Relaxed structures: V10Ge7

One point defect at a time was put into V10Ge7: V-on-Ge antisite (6-fold site); Ge interstitial. The perfect cell has 34 atoms. Its lattice was held, and the atoms relaxed.

A neutral V-on-Ge antisite (6-fold site) in V10Ge7 (P-31m), 34-atom cell, relaxed in r2SCAN:
{"group": "P-31m", "cell": {"a": 7.359, "c": 10.026}, "sites": [["Ge", "1b", 0, 0, 0.5], ["Ge", "6k", 0, 0.3848, 0.8802], ["Ge", "6k", 0, 0.389, 0.3776], ["V", "1a", 0, 0, 0], ["V", "2c", "1/3", "2/3", 0], ["V", "2d", "1/3", "2/3", 0.5], ["V", "4h", "1/3", "2/3", 0.2494], ["V", "6k", 0, 0.2643, 0.135], ["V", "6k", 0, 0.2665, 0.6357]]}

A neutral V-on-Ge antisite (6-fold site) in V10Ge7 (P-31m), 34-atom cell, relaxed in PBEsol:
{"group": "P-31m", "cell": {"a": 7.319, "c": 9.969}, "sites": [["Ge", "1b", 0, 0, 0.5], ["Ge", "6k", 0, 0.386, 0.8798], ["Ge", "6k", 0, 0.3888, 0.3774], ["V", "1a", 0, 0, 0], ["V", "2c", "1/3", "2/3", 0], ["V", "2d", "1/3", "2/3", 0.5], ["V", "4h", "1/3", "2/3", 0.2495], ["V", "6k", 0, 0.2636, 0.1338], ["V", "6k", 0, 0.2667, 0.6358]]}

A neutral V-on-Ge antisite (6-fold site) in V10Ge7 (P-31m), 34-atom cell, relaxed in r2SCAN+SOC:
{"group": "P-31m", "cell": {"a": 7.358, "c": 10.026}, "sites": [["Ge", "1b", 0, 0, 0.5], ["Ge", "6k", 0, 0.3849, 0.8802], ["Ge", "6k", 0, 0.389, 0.3776], ["V", "1a", 0, 0, 0], ["V", "2c", "1/3", "2/3", 0], ["V", "2d", "1/3", "2/3", 0.5], ["V", "4h", "1/3", "2/3", 0.2494], ["V", "6k", 0, 0.2642, 0.135], ["V", "6k", 0, 0.2665, 0.6357]]}

A neutral Ge interstitial in V10Ge7 (P-31m), 34-atom cell, relaxed in r2SCAN:
{"group": "P-31m", "cell": {"a": 7.359, "c": 10.026}, "sites": [["Ge", "1a", 0, 0, 0], ["Ge", "2e", 0, 0, 0.2606], ["Ge", "6k", 0, 0.391, 0.6254], ["Ge", "6k", 0, 0.3913, 0.1272], ["V", "2c", "1/3", "2/3", 0], ["V", "2d", "1/3", "2/3", 0.5], ["V", "4h", "1/3", "2/3", 0.2507], ["V", "6k", 0, 0.268, 0.386], ["V", "6k", 0, 0.2761, 0.8744]]}

A neutral Ge interstitial in V10Ge7 (P-31m), 34-atom cell, relaxed in PBEsol:
{"group": "P-31m", "cell": {"a": 7.319, "c": 9.969}, "sites": [["Ge", "1a", 0, 0, 0], ["Ge", "2e", 0, 0, 0.2595], ["Ge", "6k", 0, 0.3899, 0.1274], ["Ge", "6k", 0, 0.391, 0.6255], ["V", "2c", "1/3", "2/3", 0], ["V", "2d", "1/3", "2/3", 0.5], ["V", "4h", "1/3", "2/3", 0.2504], ["V", "6k", 0, 0.2675, 0.3863], ["V", "6k", 0, 0.2774, 0.8745]]}

A neutral Ge interstitial in V10Ge7 (P-31m), 34-atom cell, relaxed in r2SCAN+SOC:
{"group": "P-31m", "cell": {"a": 7.358, "c": 10.026}, "sites": [["Ge", "1a", 0, 0, 0], ["Ge", "2e", 0, 0, 0.2607], ["Ge", "6k", 0, 0.3911, 0.6255], ["Ge", "6k", 0, 0.3914, 0.1272], ["V", "2c", "1/3", "2/3", 0], ["V", "2d", "1/3", "2/3", 0.5], ["V", "4h", "1/3", "2/3", 0.2507], ["V", "6k", 0, 0.2679, 0.3861], ["V", "6k", 0, 0.276, 0.8743]]}
